Computed properties of Nb2Se9 (C2/c)

Nb2Se9 was derived from V2S9 (C2/c; itself a constructed crystal) by replacing V by Nb, then replacing S by Se.

The geometry is from HSE06+D3 (VASP, 450 eV cutoff) under symmetry constraints. Values from r2SCAN+D3(BJ) (VASP) and rev-vdW-DF2 (VASP) follow a separate relaxation.

Computing times, on virtual CPUs of a shared Intel Xeon server
Method | k-points | One run
HSE06+D3 (VASP) | 2×2×2 | 15 min on 16 CPUs
rev-vdW-DF2 (VASP) | 4×4×4 | 3.9 min on 16 CPUs
r2SCAN+D3(BJ) (VASP) | 4×4×4 | 3.8 min on 16 CPUs
One run is the wall time to compute the 22-atom cell from scratch, at fixed geometry with those k-points, plus any analysis of its bands, orbitals and charges, which differs between methods. Semilocal runs correct the energies, forces and stresses of HSE06+D3 (VASP) for a coarse k-mesh, and a single run's time leaves them out.

HSE06+D3 (VASP): In tests on layered crystals, this functional mostly had a layer's own lattice within 1%, but put the layers 2 to 3% too far apart. The HSE06+D3 k-mesh is coarse, which can put its gap about 0.05 eV off.

The crystal is monoclinic, C2/c (No. 15), with a = 10.938 Å, b = 12.930 Å, c = 8.249 Å, β = 96.1°. Its sites are Se 4e (0, 0.0838, 3/4), 8f (0.0552, 0.1463, 0.464), 8f (0.1025, 0.6978, 0.103), 8f (0.1633, 0.3463, 0.175), 8f (0.2685, 0.0845, 0.056); Nb 8f (0.3682, 0.2690, 0.086).

Band gap (eV): HSE06+D3 gives 1.60, r2SCAN+D3(BJ) gives 0.83, rev-vdW-DF2 gives 0.43
Formation energy (eV/atom): r2SCAN+D3(BJ) gives −0.583, rev-vdW-DF2 gives −0.504
Volume per atom (Å³): HSE06+D3 gives 26.37, r2SCAN+D3(BJ) gives 25.71, rev-vdW-DF2 gives 25.45
Harmonic-mean electron mass (m_e): r2SCAN+D3(BJ) gives 0.838
Harmonic-mean hole mass (m_e): r2SCAN+D3(BJ) gives 2.08

In HSE06+D3 the gap is indirect; the valence edge is mainly Nb d and Se p.